Relaxed point defects in C6F5 (Fdd2)

Each is one defect in a periodic cell, named by the atoms that it adds and removes. Nearby atoms may have rearranged, and its site needn't be the most stable one. Unless it was free, the lattice is the bulk crystal's, which may come from another functional.

B in place of one C atom (BC71F60, charge +1), loosely relaxed in r2SCAN+rVV10:
132
Lattice="6.6088 0 -9.2314 6.6088 0 9.2314 6.6088 -12.6082 0" pbc="T T T"
F 13.246 -11.225 -7.156
F 6.499 -1.391 -7.179
F 8.612 -6.805 -6.664
F 11.252 -5.878 -6.663
F 10.585 -9.748 -6.18
F 9.292 -2.891 -6.202
C 12.555 -7.54 -5.67
C 8.426 -5.931 -5.661
C 7.306 -5.118 -5.709
C 11.43 -6.732 -5.64
F 11.944 -12.253 -5.164
F 7.982 -0.523 -5.217
C 7.045 -4.249 -4.663
F 5.975 -3.445 -4.702
F 13.871 -9.195 -4.605
C 12.797 -8.389 -4.603
C 10.523 -6.747 -4.578
C 9.321 -5.896 -4.591
B 14.715 -12.232 -4.264
C 15.959 -11.28 -4.24
C 3.987 -1.278 -4.172
F 8.857 -9.647 -4.071
F 11.028 -3.002 -4.102
C 5.103 -0.474 -4.138
F 13.051 -5.168 -3.656
F 6.806 -7.415 -3.612
C 7.907 -4.204 -3.578
C 11.93 -8.426 -3.521
C 10.81 -7.61 -3.519
C 9.029 -5.016 -3.546
C 16.176 -10.499 -3.154
C 3.701 -2.104 -3.086
C 13.728 -12.189 -3.037
C 5.948 -0.416 -3.011
C 5.951 -7.476 -2.58
C 13.89 -5.109 -2.61
F 7.669 -3.331 -2.581
F 12.163 -9.283 -2.511
F 9.97 -7.713 -2.482
F 9.861 -4.9 -2.502
F 9.76 -1.163 -2.233
F 10.1 -11.455 -2.114
C 15.26 -10.571 -2.067
C 14.119 -11.406 -1.985
C 4.525 -2.09 -1.962
C 5.614 -1.244 -1.92
F 7.279 -9.133 -1.551
C 13.622 -4.251 -1.556
F 12.549 -3.455 -1.588
C 6.204 -8.339 -1.526
C 10.58 -1.202 -1.162
C 8.111 -12.201 -1.073
C 9.236 -11.396 -1.084
F 15.483 -9.76 -1.058
C 11.703 -0.391 -1.119
F 4.272 -2.923 -0.951
F 13.405 -11.265 -0.867
F 6.424 -1.313 -0.865
F 13.38 -7.495 -0.596
F 6.44 -5.122 -0.571
C 5.325 -8.394 -0.455
F 8.587 -6.753 -0.533
F 11.229 -5.871 -0.545
C 14.483 -4.214 -0.469
F 9.227 -2.854 -0.147
C 10.299 -2.06 -0.109
C 7.19 -12.18 -0.026
C 9.486 -10.541 -0.023
F 10.563 -9.751 -0.029
C 12.593 -0.417 -0.046
C 12.54 -7.53 0.452
C 11.418 -6.722 0.478
C 8.408 -5.9 0.49
C 7.289 -5.086 0.469
F 14.249 -3.358 0.537
F 5.543 -9.257 0.55
F 16.547 -7.735 0.563
F 3.221 -4.915 0.597
F 16.704 -11.45 0.969
C 7.479 -11.32 1.033
C 8.601 -10.509 1.044
C 11.159 -2.094 0.978
C 12.286 -1.286 1
F 3.128 -1.131 0.99
F 7.952 -0.47 1.03
F 11.878 -12.106 1.055
F 13.886 -9.172 1.49
C 12.812 -8.373 1.516
C 10.518 -6.736 1.545
C 9.318 -5.886 1.548
C 7.034 -4.232 1.53
F 5.965 -3.428 1.51
C 14.741 -12.212 2.045
C 15.861 -11.401 2.016
F 10.924 -2.944 1.988
C 3.985 -1.2 2.021
F 8.817 -9.666 2.068
C 5.103 -0.382 2.054
F 6.798 -7.489 2.527
F 13.074 -5.178 2.477
C 11.953 -8.394 2.604
C 10.824 -7.592 2.603
C 9.029 -5.021 2.604
C 7.909 -4.207 2.605
C 13.831 -12.183 3.101
C 16.118 -10.542 3.072
C 3.747 -2.084 3.06
C 6.021 -0.423 3.104
F 12.2 -9.222 3.632
F 9.988 -7.696 3.647
F 9.878 -4.915 3.637
F 7.689 -3.359 3.622
F 10.183 -11.217 3.958
F 9.775 -1.266 4.007
C 14.121 -11.31 4.148
C 15.245 -10.499 4.149
C 4.626 -2.13 4.133
C 5.744 -1.308 4.143
F 13.273 -11.199 5.179
F 6.592 -1.422 5.173
F 8.601 -6.777 5.644
F 11.25 -5.805 5.67
F 9.26 -2.909 6.105
F 10.585 -9.653 6.189
C 11.431 -6.675 6.68
C 8.407 -5.913 6.658
F 11.899 -12.143 7.093
F 7.943 -0.453 7.137
C 10.514 -6.719 7.73
C 9.304 -5.883 7.727
C 10.801 -7.596 8.776
C 9 -5.023 8.782

B in place of one C atom (BC71F60, atomic moments summing to 0.6 μB), loosely relaxed in r2SCAN+rVV10:
132
Lattice="6.6088 0 -9.2314 6.6088 0 9.2314 6.6088 -12.6082 0" pbc="T T T"
F 13.234 -11.223 -7.131
F 6.526 -1.407 -7.143
F 8.584 -6.754 -6.68
F 11.234 -5.837 -6.676
F 10.564 -9.74 -6.194
F 9.288 -2.893 -6.213
C 12.533 -7.51 -5.684
C 11.413 -6.698 -5.657
C 8.401 -5.893 -5.662
C 7.279 -5.084 -5.692
F 7.998 -0.55 -5.229
F 11.887 -12.182 -5.13
F 5.948 -3.427 -4.661
F 13.858 -9.169 -4.645
C 12.785 -8.368 -4.627
C 10.505 -6.721 -4.599
C 9.305 -5.868 -4.601
C 7.022 -4.223 -4.638
B 14.75 -12.266 -4.243
C 15.963 -11.32 -4.217
F 8.842 -9.646 -4.081
F 10.999 -2.974 -4.092
C 3.957 -1.241 -4.137
C 5.072 -0.424 -4.106
F 13.041 -5.151 -3.657
F 6.796 -7.438 -3.636
C 9.014 -4.998 -3.551
C 7.892 -4.186 -3.56
C 11.914 -8.404 -3.55
C 10.792 -7.591 -3.547
C 13.766 -12.188 -3.057
C 16.173 -10.509 -3.139
C 3.691 -2.092 -3.076
C 5.953 -0.409 -3.022
C 5.942 -7.495 -2.601
C 13.888 -5.1 -2.616
F 12.137 -9.256 -2.535
F 9.948 -7.697 -2.511
F 9.853 -4.893 -2.511
F 7.663 -3.333 -2.548
F 9.737 -1.176 -2.155
F 10.068 -11.437 -2.104
C 15.267 -10.535 -2.064
C 14.111 -11.354 -2.032
C 4.544 -2.103 -1.983
C 5.65 -1.271 -1.966
F 7.266 -9.154 -1.568
C 13.629 -4.244 -1.559
F 12.558 -3.444 -1.582
C 6.195 -8.355 -1.546
C 9.217 -11.392 -1.067
C 10.578 -1.223 -1.106
C 11.699 -0.412 -1.069
C 8.1 -12.209 -1.048
F 15.483 -9.71 -1.038
F 4.311 -2.957 -0.974
F 13.354 -11.202 -0.931
F 6.475 -1.368 -0.913
F 13.386 -7.461 -0.599
F 6.431 -5.15 -0.575
C 5.317 -8.399 -0.474
F 8.58 -6.774 -0.53
F 11.223 -5.857 -0.545
C 14.497 -4.21 -0.479
F 9.246 -2.881 -0.079
C 10.316 -2.08 -0.05
C 7.189 -12.189 0.008
C 9.466 -10.534 -0.008
F 10.532 -9.728 -0.027
C 12.598 -0.434 -0.003
C 12.544 -7.511 0.447
F 5.535 -9.257 0.536
C 11.416 -6.71 0.477
C 8.401 -5.913 0.488
C 7.282 -5.101 0.463
F 14.273 -3.357 0.534
F 16.555 -7.713 0.553
F 3.241 -4.918 0.566
F 11.884 -12.13 1.024
F 16.7 -11.458 0.967
C 11.18 -2.115 1.033
C 12.302 -1.303 1.045
F 3.129 -1.149 0.968
F 7.945 -0.472 1.021
C 7.471 -11.324 1.064
C 8.59 -10.506 1.066
F 13.898 -9.141 1.489
C 12.816 -8.355 1.511
C 10.515 -6.736 1.541
C 9.311 -5.889 1.545
C 7.029 -4.242 1.52
F 5.96 -3.441 1.498
C 14.73 -12.213 2.034
C 15.851 -11.402 2.007
F 10.951 -2.966 2.046
C 3.984 -1.209 2.003
C 5.102 -0.396 2.033
F 8.805 -9.653 2.08
F 6.776 -7.456 2.511
F 13.038 -5.141 2.5
C 11.955 -8.387 2.596
C 10.82 -7.593 2.598
C 9.024 -5.021 2.598
C 7.903 -4.209 2.595
C 13.82 -12.184 3.09
C 16.102 -10.541 3.061
C 3.739 -2.08 3.051
C 6.012 -0.427 3.089
F 12.206 -9.214 3.623
F 9.985 -7.701 3.641
F 9.869 -4.914 3.633
F 7.682 -3.357 3.61
F 10.243 -11.278 4.003
F 9.738 -1.203 4.038
C 14.109 -11.314 4.14
C 15.231 -10.501 4.138
C 4.609 -2.116 4.13
C 5.728 -1.3 4.137
F 13.267 -11.207 5.177
F 6.571 -1.406 5.174
F 8.589 -6.764 5.618
F 11.243 -5.83 5.634
F 9.238 -2.903 6.114
F 10.607 -9.67 6.176
C 8.403 -5.907 6.639
C 11.425 -6.692 6.651
F 11.887 -12.16 7.145
F 7.927 -0.46 7.163
C 10.51 -6.726 7.704
C 9.305 -5.882 7.701
C 10.798 -7.595 8.755
C 9.011 -5.021 8.757

B in place of one C atom (BC71F60, charge -1), loosely relaxed in r2SCAN+rVV10:
132
Lattice="6.6088 0 -9.2314 6.6088 0 9.2314 6.6088 -12.6082 0" pbc="T T T"
F 6.44 -1.428 -7.121
F 13.411 -11.073 -7.01
F 8.588 -6.765 -6.695
F 11.234 -5.851 -6.696
F 10.537 -9.726 -6.185
F 9.276 -2.884 -6.199
C 12.546 -7.513 -5.703
C 11.419 -6.711 -5.675
C 8.406 -5.906 -5.676
C 7.285 -5.097 -5.704
F 11.875 -12.142 -5.141
F 7.936 -0.473 -5.144
F 5.953 -3.448 -4.666
F 13.889 -9.143 -4.648
C 12.807 -8.363 -4.64
C 10.513 -6.733 -4.616
C 9.312 -5.883 -4.617
C 7.026 -4.242 -4.646
C 15.848 -11.405 -4.171
C 3.972 -1.209 -4.155
C 14.722 -12.209 -4.138
F 8.822 -9.636 -4.076
F 10.98 -2.965 -4.078
C 5.093 -0.4 -4.13
F 13.037 -5.144 -3.65
C 11.937 -8.397 -3.561
C 10.807 -7.596 -3.56
F 6.783 -7.451 -3.648
C 9.021 -5.018 -3.564
C 7.896 -4.21 -3.567
C 13.813 -12.183 -3.08
C 16.095 -10.548 -3.112
C 3.727 -2.07 -3.098
C 6.005 -0.427 -3.076
C 5.928 -7.51 -2.611
C 13.891 -5.086 -2.614
F 12.179 -9.23 -2.54
F 9.967 -7.696 -2.522
F 9.861 -4.912 -2.525
F 7.664 -3.369 -2.549
F 10.229 -11.354 -2.125
F 9.653 -1.243 -2.143
C 14.105 -11.318 -2.027
C 15.228 -10.508 -2.033
C 4.599 -2.106 -2.023
C 5.719 -1.292 -2.023
F 7.261 -9.149 -1.578
C 6.186 -8.368 -1.553
C 13.633 -4.23 -1.556
F 12.556 -3.443 -1.577
C 8.217 -12.161 -1.132
C 9.331 -11.341 -1.095
C 10.505 -1.284 -1.094
C 11.635 -0.484 -1.068
F 13.268 -11.214 -0.986
F 15.45 -9.654 -1.018
F 4.385 -2.964 -1.01
F 6.565 -1.397 -0.987
F 13.39 -7.454 -0.58
F 6.432 -5.159 -0.575
C 5.309 -8.405 -0.477
F 8.594 -6.757 -0.537
F 11.232 -5.847 -0.536
C 14.507 -4.194 -0.48
B 7.223 -12.185 -0.014
C 9.575 -10.497 -0.023
F 10.67 -9.686 -0.036
F 9.157 -2.926 -0.05
C 10.24 -2.127 -0.031
C 12.544 -0.477 -0.015
F 5.52 -9.24 0.546
F 16.559 -7.696 0.55
C 12.544 -7.505 0.463
C 11.42 -6.7 0.488
C 8.404 -5.912 0.49
C 7.277 -5.111 0.469
F 14.283 -3.355 0.54
F 3.255 -4.902 0.556
F 3.164 -1.206 0.942
F 11.919 -12.178 1.003
F 16.684 -11.437 0.966
C 11.11 -2.142 1.047
C 12.228 -1.326 1.041
F 7.933 -0.461 1.022
C 7.587 -11.26 1.103
C 8.71 -10.452 1.064
F 13.869 -9.168 1.489
C 12.802 -8.362 1.518
C 7.016 -4.257 1.526
F 5.945 -3.456 1.5
C 10.518 -6.723 1.551
C 9.309 -5.886 1.551
C 14.722 -12.208 2.041
C 15.84 -11.395 2.008
C 3.991 -1.23 1.991
C 5.111 -0.416 2.025
F 8.985 -9.568 2.07
F 10.873 -2.986 2.076
F 6.787 -7.453 2.493
F 13.044 -5.15 2.489
C 11.937 -8.394 2.599
C 10.817 -7.581 2.607
C 9.01 -5.027 2.606
C 7.885 -4.221 2.604
C 13.813 -12.19 3.098
C 16.083 -10.539 3.069
C 3.735 -2.075 3.057
C 6.007 -0.436 3.094
F 12.161 -9.247 3.612
F 9.849 -4.918 3.646
F 7.661 -3.368 3.617
F 9.986 -7.677 3.653
F 10.097 -11.465 4.031
F 9.722 -1.154 4.045
C 14.097 -11.318 4.149
C 15.215 -10.5 4.15
C 4.596 -2.108 4.142
C 5.719 -1.298 4.15
F 13.245 -11.207 5.174
F 6.56 -1.407 5.186
F 8.581 -6.755 5.616
F 11.242 -5.836 5.619
F 10.558 -9.747 6.096
F 9.273 -2.88 6.108
C 11.417 -6.7 6.638
C 8.403 -5.896 6.636
F 8.122 -0.377 6.99
F 11.81 -12.252 7.114
C 10.507 -6.723 7.694
C 9.309 -5.87 7.695
C 10.797 -7.592 8.745
C 9.021 -5.004 8.748

One interstitial H atom (C72F60H, charge +1), loosely relaxed in r2SCAN+rVV10:
133
Lattice="6.6088 0 -9.2314 6.6088 0 9.2314 6.6088 -12.6082 0" pbc="T T T"
F 13.277 -11.247 -7.168
F 6.553 -1.375 -7.162
F 11.236 -5.809 -6.657
F 8.603 -6.783 -6.648
F 9.567 -3.054 -6.47
F 10.664 -9.887 -6.372
C 12.538 -7.501 -5.702
C 7.3 -5.093 -5.692
C 11.423 -6.683 -5.649
C 8.42 -5.908 -5.644
F 11.899 -12.189 -5.141
F 7.951 -0.486 -5.114
F 13.863 -9.174 -4.691
F 5.962 -3.428 -4.685
C 12.801 -8.361 -4.648
C 10.532 -6.703 -4.576
C 9.321 -5.867 -4.579
C 7.037 -4.221 -4.648
F 11.165 -3.247 -4.333
F 9.061 -9.559 -4.183
C 3.968 -1.243 -4.154
C 14.694 -12.224 -4.094
C 15.78 -11.374 -4.109
C 5.094 -0.439 -4.125
F 6.774 -7.476 -3.68
F 13.087 -5.161 -3.682
C 7.899 -4.176 -3.562
C 11.956 -8.383 -3.549
C 10.84 -7.562 -3.523
C 9.022 -4.989 -3.538
C 16.034 -10.52 -3.051
C 3.699 -2.105 -3.104
C 5.985 -0.47 -3.053
C 13.788 -12.222 -3.035
C 5.936 -7.526 -2.631
C 13.918 -5.118 -2.627
F 7.661 -3.321 -2.553
F 12.193 -9.238 -2.54
F 10.012 -7.669 -2.474
F 9.862 -4.863 -2.499
F 10.075 -11.395 -2.174
F 9.825 -1.272 -2.228
C 14.065 -11.357 -1.976
C 15.17 -10.519 -1.966
C 4.562 -2.144 -2.02
C 5.683 -1.332 -2.001
F 7.275 -9.18 -1.611
C 6.2 -8.384 -1.576
C 13.654 -4.252 -1.579
F 12.592 -3.437 -1.628
C 10.634 -1.275 -1.151
C 8.126 -12.195 -1.101
C 9.232 -11.365 -1.129
C 11.747 -0.454 -1.12
F 4.327 -2.99 -1.004
F 13.22 -11.279 -0.936
F 15.382 -9.682 -0.943
F 6.504 -1.425 -0.942
F 13.373 -7.413 -0.561
F 6.434 -5.138 -0.589
C 5.338 -8.426 -0.491
F 8.588 -6.761 -0.499
F 11.241 -5.763 -0.475
C 14.513 -4.218 -0.493
C 9.477 -10.506 -0.07
F 10.535 -9.69 -0.091
F 9.282 -2.897 -0.091
C 10.355 -2.1 -0.074
C 7.221 -12.193 -0.039
C 12.635 -0.443 -0.045
F 5.57 -9.286 0.515
C 12.52 -7.48 0.472
C 11.409 -6.655 0.517
C 8.397 -5.887 0.503
C 7.277 -5.075 0.453
F 14.292 -3.351 0.513
F 16.598 -7.725 0.571
F 3.249 -4.923 0.573
F 16.584 -11.673 0.925
F 3.265 -1.164 0.886
C 7.503 -11.33 1.02
C 8.612 -10.499 1.015
C 11.209 -2.105 1.019
C 12.331 -1.292 1.019
F 11.788 -11.853 1.234
F 7.713 -0.556 1.191
F 13.809 -9.195 1.469
C 12.753 -8.373 1.505
C 7.025 -4.201 1.496
F 5.958 -3.383 1.46
C 10.496 -6.699 1.571
C 9.296 -5.846 1.569
C 4.064 -1.164 1.945
C 15.797 -11.513 1.996
F 8.831 -9.656 2.036
C 14.638 -12.258 2.132
F 10.967 -2.923 2.054
C 5.032 -0.214 2.109
F 6.762 -7.448 2.478
F 13.065 -5.163 2.498
C 11.871 -8.43 2.572
C 10.762 -7.6 2.6
C 9.006 -4.967 2.612
C 7.886 -4.152 2.579
C 3.899 -2.163 2.919
C 16.158 -10.602 2.981
C 13.8 -12.079 3.227
C 5.847 -0.133 3.335
F 12.067 -9.335 3.553
F 9.911 -7.725 3.626
F 7.646 -3.27 3.572
F 9.838 -4.855 3.655
H 11.823 -12.012 3.928
F 9.726 -1.176 4.039
F 10.016 -11.389 4.06
C 15.348 -10.44 4.097
C 4.726 -2.242 4.051
C 14.178 -11.168 4.206
C 5.721 -1.32 4.206
F 6.538 -1.409 5.222
F 13.374 -10.96 5.26
F 8.61 -6.801 5.633
F 11.23 -5.855 5.629
F 10.483 -9.707 6.149
F 9.227 -2.89 6.095
C 11.423 -6.717 6.643
C 8.423 -5.936 6.644
F 11.941 -12.233 7.063
F 7.955 -0.444 7.105
C 10.524 -6.746 7.71
C 9.319 -5.905 7.712
C 10.823 -7.616 8.757
C 9.023 -5.035 8.759

One interstitial H atom (C72F60H, charge -1), loosely relaxed in r2SCAN+rVV10:
133
Lattice="6.6088 0 -9.2314 6.6088 0 9.2314 6.6088 -12.6082 0" pbc="T T T"
F 6.693 -1.407 -7.16
F 13.427 -11.24 -7.1
F 8.561 -6.853 -6.657
F 11.209 -5.974 -6.692
F 10.432 -9.651 -6.193
F 9.231 -2.891 -6.211
C 12.535 -7.616 -5.682
C 11.406 -6.82 -5.659
C 7.301 -5.155 -5.665
C 8.405 -5.988 -5.639
F 12.013 -12.353 -5.223
F 8.009 -0.54 -5.101
F 13.914 -9.206 -4.621
C 12.813 -8.446 -4.609
C 10.513 -6.837 -4.589
C 9.319 -5.977 -4.586
C 7.06 -4.29 -4.611
F 6 -3.478 -4.632
F 8.534 -9.394 -4.223
C 14.757 -12.262 -4.098
C 15.861 -11.427 -4.122
F 10.901 -2.981 -4.059
C 3.999 -1.255 -4.138
C 5.139 -0.471 -4.133
F 13.049 -5.164 -3.671
F 6.784 -7.414 -3.583
F 10.505 -11.029 -3.537
C 11.964 -8.467 -3.514
C 10.821 -7.684 -3.523
C 9.048 -5.095 -3.541
C 7.938 -4.266 -3.539
C 13.834 -12.241 -3.054
C 16.089 -10.553 -3.074
C 3.712 -2.063 -3.056
C 6.032 -0.489 -3.061
C 5.923 -7.502 -2.559
C 13.887 -5.111 -2.622
F 9.998 -7.756 -2.468
F 9.901 -4.986 -2.513
F 7.738 -3.407 -2.526
F 12.277 -9.204 -2.447
H 9.904 -11.267 -2.203
C 14.103 -11.364 -2.004
C 15.212 -10.535 -2.003
C 4.573 -2.096 -1.969
C 5.711 -1.313 -1.983
F 9.768 -1.135 -2.049
C 13.624 -4.245 -1.574
F 12.561 -3.436 -1.613
F 7.259 -9.146 -1.525
C 6.176 -8.371 -1.51
C 9.297 -11.349 -1.208
C 8.168 -12.135 -1.1
F 13.262 -11.27 -0.966
F 15.418 -9.674 -0.989
C 10.641 -1.188 -1.027
C 11.75 -0.36 -1.019
F 4.33 -2.935 -0.94
F 6.557 -1.416 -0.939
F 13.389 -7.43 -0.563
F 8.587 -6.708 -0.528
F 11.258 -5.783 -0.506
F 6.414 -5.124 -0.542
C 14.48 -4.218 -0.484
C 5.286 -8.434 -0.448
C 9.556 -10.556 -0.111
F 10.632 -9.732 -0.103
C 7.283 -12.158 -0.016
F 9.36 -2.887 0.004
C 10.42 -2.066 0.02
C 12.688 -0.395 0.013
C 12.53 -7.491 0.468
C 11.422 -6.665 0.498
C 8.403 -5.865 0.503
C 7.271 -5.07 0.491
F 14.249 -3.369 0.528
F 5.502 -9.298 0.555
F 16.515 -7.756 0.572
F 3.205 -4.937 0.591
C 8.75 -10.534 1.019
F 3.143 -1.183 0.96
F 11.927 -12.193 1.051
F 16.737 -11.531 1.109
C 7.618 -11.326 1.052
C 11.315 -2.101 1.075
C 12.431 -1.28 1.06
F 8.011 -0.602 1.157
F 13.824 -9.188 1.473
C 12.77 -8.37 1.51
C 10.513 -6.695 1.554
C 9.315 -5.843 1.558
C 7.015 -4.227 1.559
F 5.927 -3.451 1.553
C 3.972 -1.238 2.012
C 14.744 -12.286 2.135
C 15.839 -11.442 2.109
F 9.025 -9.717 2.063
F 11.124 -2.976 2.08
C 5.103 -0.44 2.063
F 6.774 -7.561 2.504
F 13.059 -5.191 2.527
C 11.9 -8.4 2.588
C 10.79 -7.574 2.597
C 9.026 -4.987 2.619
C 7.894 -4.189 2.631
C 16.01 -10.498 3.107
C 3.697 -2.093 3.065
C 5.991 -0.471 3.138
C 13.8 -12.227 3.156
F 12.105 -9.259 3.597
F 9.947 -7.678 3.634
F 9.87 -4.887 3.656
F 7.663 -3.356 3.656
F 9.764 -1.223 4.048
F 10.113 -11.479 4.08
C 15.084 -10.4 4.131
C 14.017 -11.279 4.156
C 4.545 -2.132 4.16
C 5.674 -1.331 4.186
F 13.12 -11.147 5.149
F 6.488 -1.441 5.245
F 8.582 -6.794 5.638
F 11.227 -5.838 5.677
F 10.533 -9.723 6.134
F 9.228 -2.844 6.171
C 11.401 -6.708 6.69
C 8.392 -5.93 6.651
F 7.892 -0.372 7.1
F 11.884 -12.086 7.205
C 10.482 -6.755 7.735
C 9.282 -5.906 7.723
C 10.764 -7.633 8.78
C 8.987 -5.036 8.77

One interstitial H atom (C72F60H, atomic moments summing to 0.6 μB), loosely relaxed in r2SCAN+rVV10:
133
Lattice="6.6088 0 -9.2314 6.6088 0 9.2314 6.6088 -12.6082 0" pbc="T T T"
F 6.703 -1.445 -7.191
F 13.316 -11.254 -7.105
F 8.559 -6.769 -6.658
F 11.223 -5.867 -6.679
F 10.541 -9.758 -6.189
F 9.264 -2.916 -6.204
C 12.531 -7.532 -5.69
C 11.407 -6.725 -5.658
C 7.268 -5.098 -5.66
C 8.39 -5.908 -5.638
F 5.433 -0.09 -5.31
F 8.009 -0.556 -5.058
F 13.866 -9.177 -4.648
C 12.792 -8.38 -4.626
C 10.505 -6.742 -4.595
C 9.307 -5.888 -4.589
C 7.026 -4.238 -4.602
F 5.954 -3.434 -4.61
C 14.742 -12.246 -4.084
C 15.851 -11.419 -4.121
F 8.813 -9.658 -4.084
F 10.951 -2.947 -4.062
C 3.836 -1.201 -4.031
C 4.942 -0.214 -4.041
F 10.995 -11.527 -3.81
F 13.047 -5.182 -3.668
F 6.792 -7.463 -3.624
C 11.931 -8.404 -3.54
C 10.804 -7.6 -3.538
C 9.028 -5.019 -3.536
C 7.907 -4.205 -3.533
C 16.079 -10.532 -3.082
C 13.813 -12.2 -3.042
C 3.668 -2.097 -3.024
C 6.005 -0.438 -3.016
C 5.938 -7.527 -2.59
C 13.884 -5.138 -2.617
F 12.174 -9.227 -2.508
F 9.969 -7.7 -2.493
F 9.879 -4.912 -2.505
F 7.694 -3.353 -2.516
F 9.737 -1.137 -2.052
C 14.088 -11.31 -2.003
C 15.201 -10.488 -2.01
C 4.606 -2.139 -1.979
C 5.749 -1.311 -2.002
H 9.972 -11.355 -1.93
F 7.273 -9.17 -1.55
C 13.621 -4.284 -1.56
F 12.552 -3.482 -1.592
C 6.194 -8.384 -1.532
C 9.296 -11.357 -1.083
C 8.167 -12.151 -1.045
F 13.237 -11.203 -0.973
F 15.41 -9.62 -1.008
F 4.451 -3.024 -0.996
F 6.607 -1.468 -0.988
C 10.617 -1.201 -1.037
C 11.733 -0.383 -1.025
F 13.394 -7.45 -0.55
F 6.429 -5.151 -0.553
C 5.318 -8.431 -0.458
F 8.594 -6.747 -0.505
F 11.248 -5.821 -0.498
C 14.483 -4.252 -0.475
C 7.253 -12.169 0.008
C 9.523 -10.534 0.003
F 10.593 -9.72 0.021
F 9.325 -2.875 0.011
C 10.394 -2.07 0.017
C 12.67 -0.421 0.006
C 12.543 -7.498 0.488
C 11.424 -6.686 0.517
C 8.41 -5.888 0.513
C 7.282 -5.087 0.484
F 14.251 -3.408 0.542
F 5.545 -9.282 0.555
F 16.564 -7.736 0.582
F 3.232 -4.941 0.575
F 3.144 -1.242 0.929
F 11.888 -12.206 0.988
F 16.678 -11.467 0.967
C 12.42 -1.312 1.048
F 7.919 -0.478 1.019
C 7.544 -11.325 1.079
C 8.664 -10.512 1.09
C 11.293 -2.116 1.072
F 13.855 -9.168 1.516
C 12.789 -8.361 1.543
C 7.026 -4.231 1.541
F 5.946 -3.442 1.52
C 10.515 -6.71 1.573
C 9.316 -5.859 1.572
C 14.7 -12.217 2.032
C 15.823 -11.409 2.002
C 3.972 -1.259 1.986
C 5.086 -0.439 2.019
F 8.886 -9.687 2.13
F 11.09 -2.974 2.086
F 6.767 -7.482 2.498
F 13.019 -5.154 2.54
C 11.916 -8.397 2.618
C 10.797 -7.582 2.622
C 9.024 -4.991 2.624
C 7.897 -4.186 2.618
C 13.785 -12.187 3.083
C 16.069 -10.545 3.056
C 3.716 -2.102 3.054
C 5.982 -0.437 3.088
F 12.128 -9.254 3.63
F 7.668 -3.335 3.632
F 9.951 -7.689 3.656
F 9.864 -4.883 3.664
F 10.11 -11.494 4.089
C 14.067 -11.309 4.13
C 15.188 -10.497 4.125
C 4.573 -2.112 4.143
C 5.689 -1.291 4.149
F 9.595 -1.14 4.173
F 13.222 -11.203 5.165
F 6.52 -1.375 5.198
F 8.586 -6.809 5.638
F 11.232 -5.867 5.651
F 10.532 -9.722 6.117
F 9.251 -2.952 6.212
C 11.417 -6.729 6.668
C 8.397 -5.947 6.653
F 7.953 -0.387 7.149
F 11.875 -12.106 7.202
C 10.506 -6.762 7.723
C 9.3 -5.921 7.716
C 10.799 -7.627 8.776
C 9.001 -5.055 8.766
